Relaxed structures from a DFT study of N on Mo's site in free-standing monolayer MoSi2N4

They can include metastable forms and reference structures, such as a clean host or a free molecule. Learned potentials proposed many of the starting structures, and made any amorphous part.

A slab (Mo35N145Si72, net moment 1 μB), relaxed in HSE06:
252
Lattice="17.2989 0 0 -8.6494 14.9813 0 0 0 23" pbc="T T F"
N 1.476 0.852 7.966
N 5.737 13.3 8.02
N 4.338 0.835 8.065
N 7.214 0.833 8.067
N 10.096 0.83 8.067
N 12.984 0.827 8.079
N 15.867 0.817 8.062
N 0.004 3.317 8.091
N 2.892 3.34 8.065
N 5.773 3.333 8.068
N 8.654 3.33 8.065
N 11.536 3.325 8.063
N 14.421 3.316 8.075
N -1.442 5.814 8.072
N 1.441 5.818 8.073
N 4.329 5.831 8.067
N 7.211 5.83 8.065
N 10.092 5.827 8.063
N 12.974 5.821 8.063
N -2.888 8.32 8.063
N -0.006 8.316 8.064
N 2.877 8.318 8.065
N 5.767 8.328 8.067
N 8.648 8.328 8.063
N 11.528 8.326 8.063
N -4.335 10.826 8.072
N -1.451 10.818 8.064
N 1.43 10.813 8.061
N 4.312 10.811 8.06
N 7.208 10.831 8.079
N 10.083 10.831 8.075
N -5.775 13.326 8.09
N -2.89 13.32 8.073
N -0.007 13.314 8.065
N 2.869 13.31 8.06
N 8.642 13.333 8.061
Si 0.025 1.641 8.475
Si -7.215 14.182 8.475
Si 2.905 1.677 8.554
Si 5.779 1.669 8.566
Si 8.657 1.666 8.564
Si 11.54 1.66 8.565
Si 14.428 1.652 8.585
Si -1.445 4.152 8.575
Si 1.451 4.159 8.579
Si 4.335 4.17 8.566
Si 7.215 4.166 8.564
Si 10.096 4.162 8.561
Si 12.977 4.155 8.561
Si -2.885 6.654 8.561
Si -0.002 6.653 8.566
Si 2.884 6.657 8.565
Si 5.771 6.664 8.564
Si 8.652 6.663 8.561
Si 11.533 6.659 8.559
Si -4.329 9.156 8.561
Si -1.447 9.152 8.561
Si 1.435 9.15 8.562
Si 4.319 9.152 8.564
Si 7.208 9.164 8.565
Si 10.087 9.161 8.561
Si -0.008 11.649 8.562
Si 2.872 11.645 8.557
Si -5.776 11.654 8.575
Si -2.888 11.653 8.566
Si 5.75 11.65 8.56
Si 8.645 11.67 8.585
Si 1.436 14.146 8.564
Si 4.315 14.135 8.56
Si 7.17 14.127 8.584
Si -4.322 14.159 8.579
Si -1.443 14.15 8.565
N 0.154 1.509 10.25
N -7.265 14.359 10.249
N 14.472 1.636 10.315
N 2.915 1.683 10.291
N 5.777 1.67 10.3
N 8.656 1.668 10.298
N 11.543 1.662 10.298
N -1.421 4.138 10.307
N 1.451 4.155 10.311
N 4.335 4.168 10.3
N 7.217 4.167 10.298
N 10.099 4.163 10.295
N 12.985 4.152 10.294
N -2.881 6.655 10.294
N 0.001 6.654 10.298
N 2.885 6.656 10.298
N 5.772 6.663 10.298
N 8.655 6.665 10.295
N 11.536 6.66 10.293
N 1.435 9.15 10.296
N 4.319 9.149 10.297
N -4.327 9.159 10.294
N -1.445 9.153 10.295
N 7.211 9.166 10.298
N 10.088 9.17 10.294
N -0.008 11.649 10.296
N 2.863 11.641 10.292
N 5.733 11.634 10.297
N -5.776 11.682 10.307
N -2.886 11.655 10.298
N 8.653 11.716 10.316
N 1.433 14.147 10.297
N 4.292 14.13 10.297
N 7.065 14.066 10.278
N -4.326 14.16 10.311
N -1.443 14.152 10.298
N 0.642 0.369 10.915
Mo 5.773 0.007 11.532
Mo 8.649 0.002 11.529
Mo 11.523 -0.001 11.527
Mo 4.34 2.506 11.529
Mo 7.218 2.503 11.53
Mo 10.102 2.498 11.527
Mo 13 2.482 11.525
Mo -2.878 4.986 11.522
Mo 0.009 4.994 11.532
Mo 2.892 4.997 11.532
Mo 5.777 5 11.53
Mo 8.658 4.999 11.527
Mo 11.542 4.992 11.524
Mo -4.323 7.491 11.523
Mo -1.442 7.488 11.526
Mo 1.441 7.488 11.529
Mo 4.326 7.489 11.529
Mo 7.215 7.5 11.527
Mo 10.094 7.499 11.524
Mo -5.77 9.996 11.522
Mo -2.885 9.989 11.526
Mo -0.006 9.984 11.527
Mo 2.873 9.981 11.528
Mo 5.76 9.98 11.527
Mo 8.649 10.017 11.525
Mo -4.32 12.492 11.532
Mo -1.444 12.485 11.529
Mo 1.431 12.479 11.528
Mo 4.293 12.466 11.529
Mo 7.15 12.515 11.531
Mo 5.764 14.917 11.531
Mo 2.89 0.016 11.554
Mo -1.385 2.483 11.56
Mo 1.458 2.495 11.554
Mo -7.191 12.54 11.56
N 2.892 1.67 12.772
N 5.776 1.672 12.762
N 8.658 1.668 12.759
N 11.544 1.664 12.755
N 14.462 1.656 12.754
N -0.014 1.827 12.784
N -1.436 4.163 12.756
N 1.456 4.169 12.766
N 4.336 4.167 12.762
N 7.218 4.167 12.76
N 10.101 4.164 12.757
N 12.985 4.153 12.753
N -2.883 6.654 12.753
N 0 6.657 12.759
N 2.886 6.659 12.76
N 5.773 6.664 12.759
N 8.657 6.666 12.756
N 11.536 6.66 12.754
N 4.32 9.15 12.759
N -4.328 9.158 12.753
N -1.446 9.153 12.757
N 1.435 9.151 12.76
N 7.214 9.166 12.755
N 10.089 9.169 12.753
N -0.007 11.649 12.76
N 2.864 11.641 12.764
N 5.735 11.634 12.76
N -5.762 11.656 12.755
N -2.884 11.653 12.759
N 8.666 11.697 12.753
N -7.074 14.055 12.784
N 1.434 14.148 12.759
N 4.293 14.131 12.76
N 7.075 14.072 12.758
N -4.311 14.158 12.766
N -1.44 14.151 12.76
Si 0.002 1.674 14.478
Si 2.883 1.664 14.512
Si 5.772 1.668 14.498
Si 8.656 1.666 14.493
Si 11.541 1.662 14.489
Si 14.432 1.655 14.49
Si -1.431 4.157 14.503
Si 1.441 4.161 14.51
Si 4.33 4.165 14.498
Si 7.215 4.165 14.495
Si 10.098 4.162 14.492
Si 12.981 4.157 14.489
Si -2.883 6.656 14.488
Si 0 6.658 14.495
Si 2.885 6.66 14.495
Si 5.771 6.664 14.493
Si 8.654 6.664 14.492
Si 11.534 6.659 14.489
Si -4.327 9.156 14.488
Si -1.444 9.154 14.493
Si 1.439 9.154 14.496
Si 4.323 9.156 14.494
Si 7.21 9.164 14.489
Si 10.09 9.164 14.489
Si 2.877 11.649 14.5
Si -5.764 11.664 14.503
Si -2.883 11.653 14.495
Si -0.003 11.651 14.496
Si 5.757 11.657 14.498
Si 8.649 11.672 14.49
Si -7.198 14.146 14.478
Si -4.325 14.148 14.51
Si 1.442 14.147 14.494
Si 4.324 14.139 14.498
Si 7.195 14.142 14.459
Si -1.439 14.15 14.495
N 1.443 0.833 14.978
N 4.331 0.836 14.996
N 7.214 0.834 14.991
N 10.097 0.832 14.987
N 12.982 0.83 14.979
N 15.867 0.825 14.979
N 0.005 3.344 15.034
N 2.889 3.333 14.997
N 5.773 3.333 14.992
N 8.656 3.331 14.989
N 11.539 3.328 14.986
N 14.422 3.324 14.984
N -1.443 5.827 14.986
N 1.444 5.831 14.992
N 4.329 5.83 14.991
N 7.213 5.831 14.989
N 10.094 5.828 14.987
N 12.975 5.823 14.983
N -2.887 8.321 14.984
N -0.004 8.322 14.99
N 2.882 8.323 14.991
N 5.769 8.328 14.987
N 8.651 8.329 14.986
N 11.531 8.325 14.983
N -4.325 10.819 14.985
N -1.444 10.817 14.99
N 1.435 10.816 14.995
N 4.318 10.816 14.995
N 7.209 10.828 14.979
N 10.09 10.828 14.983
N -5.751 13.314 15.034
N -2.878 13.317 14.992
N -0.001 13.315 14.991
N 2.876 13.313 14.995
N 5.752 13.309 15.021
N 8.647 13.33 14.979

A slab (Mo35N145Si72, net moment 1 μB), relaxed in HSE06:
252
Lattice="17.2989 0 0 -8.6494 14.9813 0 0 0 23" pbc="T T F"
N 4.322 0.828 8.045
N 7.209 0.83 8.037
N 10.091 0.83 8.038
N 12.973 0.824 8.042
N 2.882 3.32 8.044
N 5.767 3.326 8.037
N 8.649 3.328 8.037
N 11.531 3.326 8.037
N 14.414 3.318 8.043
N -1.441 5.818 8.028
N 1.435 5.813 8.032
N 4.324 5.822 8.037
N 7.208 5.825 8.037
N 10.09 5.826 8.037
N 12.973 5.824 8.036
N -2.881 8.32 8.032
N -0.001 8.318 8.031
N 2.878 8.315 8.033
N 5.766 8.322 8.039
N 8.649 8.324 8.039
N 11.532 8.324 8.039
N -4.317 10.814 8.033
N -1.438 10.816 8.031
N 1.438 10.814 8.031
N 4.315 10.807 8.033
N 10.091 10.823 8.049
N -5.746 13.303 7.999
N -2.874 13.313 8.034
N 0.002 13.314 8.036
N 2.877 13.311 8.039
N 5.739 13.292 7.984
N 8.653 13.317 8.048
N 1.432 0.817 8.096
N 15.854 0.804 8.092
N -0.004 3.278 8.128
N 7.209 10.823 8.052
Si 2.882 1.655 8.549
Si 5.767 1.661 8.534
Si 8.65 1.663 8.534
Si 11.533 1.661 8.535
Si -1.451 4.156 8.535
Si 1.445 4.152 8.539
Si 4.327 4.158 8.536
Si 7.208 4.161 8.534
Si 10.09 4.161 8.534
Si 12.97 4.159 8.534
Si -2.884 6.658 8.528
Si -0.002 6.656 8.528
Si 2.88 6.653 8.529
Si 5.767 6.658 8.535
Si 8.649 6.66 8.534
Si 11.53 6.66 8.535
Si 4.321 9.148 8.534
Si -4.323 9.154 8.534
Si -1.441 9.154 8.53
Si 1.44 9.152 8.53
Si 7.209 9.158 8.538
Si 10.09 9.16 8.538
Si -2.878 11.649 8.529
Si 0.001 11.649 8.531
Si 2.878 11.645 8.53
Si 5.754 11.645 8.529
Si -5.757 11.651 8.53
Si -4.322 14.137 8.531
Si -1.438 14.146 8.534
Si 1.441 14.146 8.536
Si 4.324 14.135 8.531
Si -0.013 1.603 8.6
Si 14.409 1.652 8.552
Si 8.651 11.661 8.557
Si -7.188 14.116 8.575
Si 7.184 14.101 8.552
N 7.055 14.009 10.24
N 2.885 1.669 10.282
N 5.776 1.665 10.268
N 8.654 1.667 10.269
N 11.536 1.669 10.269
N 14.419 1.658 10.28
N -1.467 4.224 10.265
N 1.457 4.201 10.27
N 4.333 4.165 10.27
N 7.211 4.164 10.268
N 10.089 4.164 10.268
N 12.965 4.169 10.269
N -2.891 6.678 10.264
N -0.001 6.675 10.264
N 2.885 6.667 10.265
N 5.769 6.661 10.269
N 8.649 6.663 10.269
N 11.528 6.665 10.269
N 4.319 9.148 10.268
N -4.324 9.158 10.268
N -1.44 9.159 10.265
N 1.439 9.156 10.266
N 7.211 9.163 10.271
N 10.085 9.166 10.271
N -5.738 11.643 10.27
N -2.868 11.647 10.264
N 2.87 11.646 10.265
N 5.729 11.628 10.271
N 0.002 11.651 10.266
N 8.656 11.707 10.288
N -7.075 14.079 10.267
N -4.295 14.14 10.269
N -1.431 14.149 10.268
N 4.315 14.144 10.274
N 1.443 14.151 10.27
N 0.004 1.693 10.404
Mo 5.783 0.002 11.5
Mo 8.655 0.001 11.5
Mo 11.534 0.003 11.5
N -0.435 0.857 11.5
Mo 4.339 2.494 11.5
Mo 7.214 2.499 11.5
Mo 10.093 2.5 11.5
Mo 12.973 2.502 11.5
Mo -1.467 2.621 11.5
Mo 1.499 2.579 11.5
Mo -2.907 5.032 11.5
Mo -0.007 5.031 11.5
Mo 2.896 5.018 11.5
Mo 5.773 4.998 11.5
Mo 8.65 4.998 11.5
Mo 11.525 5 11.5
Mo -4.331 7.502 11.5
Mo -1.445 7.504 11.5
Mo 1.442 7.5 11.5
Mo 4.325 7.492 11.5
Mo 7.21 7.497 11.5
Mo 10.087 7.5 11.5
Mo -5.764 9.988 11.5
Mo -2.878 9.989 11.5
Mo 0 9.989 11.5
Mo 2.877 9.985 11.5
Mo 5.759 9.976 11.5
Mo 8.649 10.016 11.5
Mo -7.148 12.527 11.5
Mo -4.297 12.475 11.5
Mo -1.433 12.483 11.5
Mo 1.439 12.483 11.5
Mo 4.299 12.474 11.5
Mo 7.141 12.515 11.5
Mo -5.753 14.943 11.5
Mo 5.79 14.948 11.5
N 0.004 1.693 12.596
N 2.885 1.669 12.718
N 5.776 1.665 12.732
N 8.654 1.667 12.731
N 11.536 1.669 12.73
N 14.419 1.658 12.72
N -1.467 4.224 12.735
N 1.457 4.201 12.73
N 4.333 4.165 12.73
N 7.211 4.164 12.731
N 10.089 4.164 12.731
N 12.965 4.169 12.731
N -2.891 6.678 12.736
N -0.001 6.675 12.736
N 2.885 6.667 12.735
N 5.769 6.661 12.731
N 8.649 6.663 12.731
N 11.528 6.665 12.731
N 4.319 9.148 12.732
N -4.324 9.158 12.732
N -1.44 9.159 12.735
N 1.439 9.156 12.734
N 7.211 9.163 12.729
N 10.085 9.166 12.729
N -5.738 11.643 12.73
N -2.868 11.647 12.736
N 2.87 11.646 12.735
N 5.729 11.628 12.729
N 0.002 11.651 12.733
N 8.656 11.707 12.712
N -7.075 14.079 12.734
N -4.295 14.14 12.731
N -1.431 14.149 12.731
N 4.315 14.144 12.726
N 1.443 14.151 12.73
N 7.055 14.009 12.76
Si -0.013 1.603 14.401
Si 14.409 1.652 14.448
Si 8.651 11.661 14.444
Si -7.189 14.116 14.426
Si 7.184 14.101 14.448
Si 2.882 1.655 14.451
Si 5.767 1.661 14.466
Si 8.65 1.663 14.466
Si 11.533 1.661 14.465
Si -1.451 4.156 14.464
Si 1.445 4.152 14.461
Si 4.327 4.158 14.464
Si 7.208 4.161 14.466
Si 10.09 4.161 14.466
Si 12.97 4.159 14.466
Si -2.884 6.658 14.472
Si -0.002 6.656 14.471
Si 2.88 6.653 14.471
Si 5.767 6.658 14.465
Si 8.649 6.66 14.466
Si 11.53 6.66 14.465
Si 4.321 9.148 14.466
Si -4.323 9.154 14.466
Si -1.441 9.154 14.47
Si 1.44 9.152 14.47
Si 7.209 9.158 14.462
Si 10.09 9.16 14.462
Si -2.878 11.649 14.471
Si 0.001 11.649 14.469
Si 2.878 11.645 14.47
Si 5.754 11.645 14.471
Si -5.757 11.651 14.471
Si -4.322 14.137 14.469
Si -1.438 14.146 14.466
Si 1.441 14.146 14.464
Si 4.324 14.135 14.469
N 1.432 0.817 14.904
N 15.854 0.804 14.908
N -0.004 3.278 14.872
N 7.209 10.823 14.948
N 4.322 0.828 14.955
N 7.209 0.83 14.963
N 10.091 0.83 14.961
N 12.973 0.824 14.958
N 2.882 3.32 14.956
N 5.766 3.326 14.963
N 8.649 3.328 14.963
N 11.531 3.326 14.963
N 14.414 3.318 14.956
N -1.441 5.818 14.972
N 1.435 5.813 14.968
N 4.324 5.822 14.963
N 7.208 5.825 14.963
N 10.09 5.826 14.963
N 12.973 5.824 14.963
N -2.881 8.32 14.968
N -0.001 8.318 14.968
N 2.878 8.315 14.967
N 5.766 8.322 14.961
N 8.649 8.324 14.962
N 11.532 8.324 14.961
N -4.317 10.814 14.967
N -1.438 10.816 14.969
N 1.438 10.814 14.968
N 4.315 10.807 14.967
N 10.091 10.823 14.951
N -5.746 13.303 15.001
N -2.874 13.313 14.966
N 0.002 13.314 14.963
N 2.877 13.311 14.96
N 5.739 13.292 15.016
N 8.653 13.317 14.952

A slab (Mo35N145Si72, charge -1), relaxed in r2SCAN+rVV10:
252
Lattice="17.3378 0 0 -8.6689 15.015 0 0 0 23" pbc="T T F"
N 4.343 0.835 8.041
N 7.227 0.835 8.039
N 10.115 0.832 8.036
N 13.008 0.829 8.04
N 15.899 0.821 8.031
N 1.472 0.85 7.954
N 2.895 3.344 8.041
N 5.783 3.339 8.04
N 8.671 3.337 8.037
N 11.56 3.333 8.034
N 14.451 3.328 8.041
N -1.445 5.827 8.045
N 1.442 5.83 8.045
N 4.336 5.842 8.039
N 7.225 5.841 8.037
N 10.114 5.839 8.034
N 13.003 5.835 8.034
N -2.895 8.339 8.035
N -0.007 8.334 8.036
N 2.883 8.336 8.035
N 5.778 8.344 8.036
N 8.667 8.345 8.034
N 11.555 8.343 8.034
N -4.345 10.85 8.044
N -1.455 10.842 8.036
N 1.432 10.837 8.031
N 4.321 10.835 8.027
N 7.222 10.851 8.041
N 10.107 10.851 8.041
N -2.899 13.349 8.045
N -0.009 13.344 8.035
N 2.875 13.339 8.027
N 5.754 13.332 7.993
N 8.661 13.358 8.031
N 0.001 3.322 8.067
N -5.791 13.355 8.066
Si 0.019 1.643 8.47
Si 2.904 1.676 8.545
Si 5.786 1.671 8.544
Si 8.674 1.668 8.54
Si 11.565 1.663 8.539
Si 4.34 4.175 8.544
Si 7.229 4.173 8.541
Si 10.118 4.17 8.537
Si 13.006 4.164 8.538
Si -2.891 6.669 8.539
Si -0.003 6.667 8.543
Si 2.888 6.67 8.542
Si 5.781 6.678 8.54
Si 8.67 6.677 8.537
Si 11.559 6.674 8.536
Si -4.339 9.177 8.539
Si -1.45 9.173 8.538
Si 1.438 9.171 8.537
Si 4.328 9.174 8.537
Si 7.223 9.184 8.539
Si 10.11 9.182 8.538
Si -2.897 11.679 8.543
Si -0.008 11.675 8.537
Si 2.88 11.673 8.532
Si 5.765 11.678 8.534
Si -7.237 14.21 8.469
Si -1.448 14.181 8.542
Si 1.44 14.177 8.538
Si 4.327 14.169 8.534
Si 14.457 1.657 8.555
Si -1.449 4.159 8.557
Si 1.451 4.166 8.56
Si -5.791 11.68 8.557
Si 8.663 11.692 8.555
Si -4.336 14.189 8.56
Si 7.191 14.162 8.57
N 0.134 1.513 10.238
N -7.292 14.375 10.238
N 2.912 1.681 10.274
N 5.786 1.672 10.276
N 8.674 1.67 10.271
N 11.566 1.665 10.269
N 14.488 1.651 10.278
N -1.428 4.145 10.284
N 1.45 4.166 10.288
N 4.341 4.175 10.276
N 7.23 4.174 10.272
N 10.12 4.172 10.269
N 13.013 4.165 10.268
N -2.887 6.67 10.269
N 0 6.671 10.273
N 2.89 6.672 10.273
N 5.783 6.677 10.271
N 8.673 6.678 10.269
N 11.561 6.675 10.267
N -4.336 9.18 10.269
N -1.448 9.174 10.27
N 1.438 9.171 10.269
N 4.328 9.171 10.269
N 7.225 9.184 10.269
N 10.113 9.187 10.268
N -5.793 11.705 10.284
N -2.892 11.68 10.273
N -0.007 11.675 10.269
N 2.873 11.669 10.264
N 5.753 11.663 10.264
N 8.674 11.722 10.278
N 7.118 14.12 10.261
N -4.336 14.188 10.288
N -1.446 14.182 10.272
N 1.437 14.178 10.269
N 4.308 14.166 10.264
N 0.628 0.363 10.927
Mo 5.785 0.004 11.52
Mo 8.67 0 11.515
Mo -1.406 2.47 11.543
Mo 4.343 2.508 11.519
Mo 7.232 2.506 11.518
Mo 10.123 2.503 11.513
Mo 13.023 2.49 11.51
Mo -2.883 4.997 11.512
Mo 0.006 5.005 11.522
Mo 2.896 5.008 11.52
Mo 5.786 5.01 11.518
Mo 8.676 5.009 11.514
Mo 11.566 5.004 11.512
Mo -4.333 7.508 11.512
Mo -1.445 7.506 11.515
Mo 1.444 7.506 11.517
Mo 4.335 7.508 11.515
Mo 7.229 7.516 11.513
Mo 10.116 7.515 11.512
Mo -5.783 10.02 11.512
Mo -2.891 10.011 11.515
Mo -0.004 10.007 11.515
Mo 2.882 10.006 11.514
Mo 5.774 10.008 11.512
Mo 8.668 10.034 11.51
Mo -4.331 12.517 11.522
Mo -1.446 12.512 11.517
Mo 1.437 12.508 11.514
Mo 4.312 12.5 11.512
Mo 7.188 12.546 11.514
Mo -7.232 12.563 11.543
Mo 2.885 15.012 11.512
Mo 5.789 14.967 11.514
Mo 1.443 2.503 11.553
Mo -5.779 15.013 11.553
N 7.134 14.129 12.735
N 2.889 1.668 12.776
N 5.787 1.674 12.764
N 8.676 1.67 12.759
N 11.568 1.667 12.755
N 14.481 1.66 12.754
N 0.008 1.828 12.79
N -1.442 4.17 12.76
N 1.455 4.186 12.77
N 4.343 4.175 12.764
N 7.232 4.176 12.76
N 10.122 4.173 12.757
N 13.012 4.164 12.754
N -2.889 6.67 12.756
N 0 6.675 12.762
N 2.892 6.676 12.761
N 5.785 6.679 12.759
N 8.675 6.679 12.757
N 11.561 6.675 12.755
N -4.337 9.178 12.756
N -1.448 9.174 12.76
N 1.44 9.174 12.761
N 4.331 9.174 12.759
N 7.227 9.185 12.755
N 10.112 9.187 12.754
N -5.778 11.681 12.759
N -2.888 11.677 12.762
N -0.004 11.675 12.761
N 2.875 11.67 12.762
N 5.755 11.665 12.758
N 8.679 11.711 12.754
N -7.082 14.108 12.79
N -4.316 14.182 12.77
N -1.441 14.182 12.761
N 1.441 14.179 12.759
N 4.311 14.167 12.758
Si 7.224 14.181 14.434
Si 0.008 1.68 14.471
Si 2.886 1.666 14.511
Si 5.783 1.67 14.497
Si 8.676 1.669 14.492
Si 11.57 1.665 14.486
Si 14.467 1.659 14.486
Si -1.432 4.166 14.501
Si 1.441 4.172 14.511
Si 4.337 4.173 14.497
Si 7.23 4.174 14.493
Si 10.121 4.171 14.49
Si 13.012 4.166 14.487
Si -2.888 6.672 14.488
Si 0.001 6.674 14.496
Si 2.892 6.677 14.494
Si 5.783 6.679 14.492
Si 8.673 6.68 14.49
Si 11.561 6.675 14.488
Si -4.335 9.178 14.488
Si -1.446 9.175 14.493
Si 1.444 9.176 14.494
Si 4.335 9.181 14.491
Si 7.227 9.187 14.486
Si 10.114 9.186 14.487
Si -5.777 11.692 14.501
Si -2.889 11.679 14.496
Si 0 11.678 14.494
Si 2.889 11.678 14.496
Si 5.776 11.688 14.49
Si 8.67 11.699 14.485
Si -7.21 14.182 14.471
Si -4.335 14.177 14.511
Si -1.441 14.181 14.494
Si 1.449 14.179 14.491
Si 4.341 14.174 14.49
N 1.449 0.837 14.997
N 4.342 0.837 15.001
N 7.231 0.836 14.994
N 10.12 0.834 14.99
N 13.011 0.833 14.983
N 15.905 0.83 14.977
N 2.896 3.342 15.001
N 5.786 3.34 14.996
N 8.675 3.339 14.992
N 11.564 3.336 14.988
N 14.454 3.333 14.989
N 0.006 3.356 15.046
N -1.445 5.842 14.992
N 1.449 5.848 14.998
N 4.339 5.844 14.994
N 7.229 5.844 14.992
N 10.117 5.841 14.99
N 13.005 5.837 14.987
N -2.892 8.341 14.989
N -0.001 8.343 14.995
N 2.89 8.344 14.994
N 5.783 8.347 14.99
N 8.671 8.347 14.988
N 11.557 8.344 14.987
N -4.332 10.843 14.992
N -1.444 10.843 14.995
N 1.442 10.843 14.997
N 4.331 10.843 14.997
N 7.227 10.852 14.983
N 10.114 10.851 14.989
N -5.76 13.342 15.046
N -2.88 13.346 14.998
N 0.003 13.346 14.994
N 2.887 13.344 14.997
N 5.775 13.344 15.009
N 8.671 13.359 14.977
